Relaxed structures from a DFT study of a free-standing (0001) film of 2 cation layers cut from wurtzite (P63mc) GaN; 2×2 cell, with 3 × (F⁻ added on the positive face and H⁺ added on the negative face) per 35 Å² cell

They can include metastable forms, forms that only their symmetry keeps from distorting, and reference structures, such as a clean host or a free molecule. Many lattices were held, and may come from another functional. Learned potentials proposed many of the starting structures, and made any amorphous part.

A film (3 F, 8 Ga, 3 H and 8 N atoms), relaxed in r2SCAN+rVV10:
22
Lattice="6.3693 0 0 3.1847 5.516 0 0 0 20.1" pbc="T T F"
H 4.896 4.648 7.004
H 6.242 1.774 7.108
H 7.856 4.676 7.063
N 3.175 1.798 8.034
N 4.797 4.599 8.018
N 6.314 1.79 8.126
N 7.937 4.584 8.075
Ga 3.201 3.602 8.542
Ga 1.625 0.946 8.671
Ga 6.352 3.641 8.711
Ga 4.665 0.916 8.766
N 3.254 3.739 10.472
N 1.539 0.941 10.629
N 6.365 3.631 10.626
N 4.68 0.862 10.772
Ga 3.08 1.945 11.185
Ga 7.999 4.471 11.233
Ga 4.799 4.623 11.231
Ga 6.326 1.811 11.38
F 2.019 3.038 12.545
F 4.894 4.6 12.989
F 6.016 1.59 13.096

A film (3 F, 8 Ga, 3 H and 8 N atoms), relaxed in r2SCAN+rVV10:
22
Lattice="6.3693 0 0 3.1847 5.516 0 0 0 19.5" pbc="T T F"
H 6.377 1.869 6.991
H 4.637 4.88 6.991
H 8.115 4.881 6.991
N 6.377 1.997 8.002
N 4.748 4.817 8.002
N 8.005 4.817 8.002
N 3.192 2.038 8.153
Ga 6.377 3.877 8.48
Ga 1.639 1.142 8.704
Ga 4.745 1.142 8.704
Ga 3.191 3.832 8.705
N 6.376 3.877 10.352
N 1.554 1.092 10.682
N 4.831 1.093 10.683
N 3.19 3.931 10.683
Ga 3.191 2.039 11.175
Ga 6.377 2.167 11.255
Ga 4.895 4.732 11.256
Ga 7.856 4.733 11.256
F 4.995 3.084 12.509
F 7.754 3.077 12.509
F 6.38 5.468 12.509
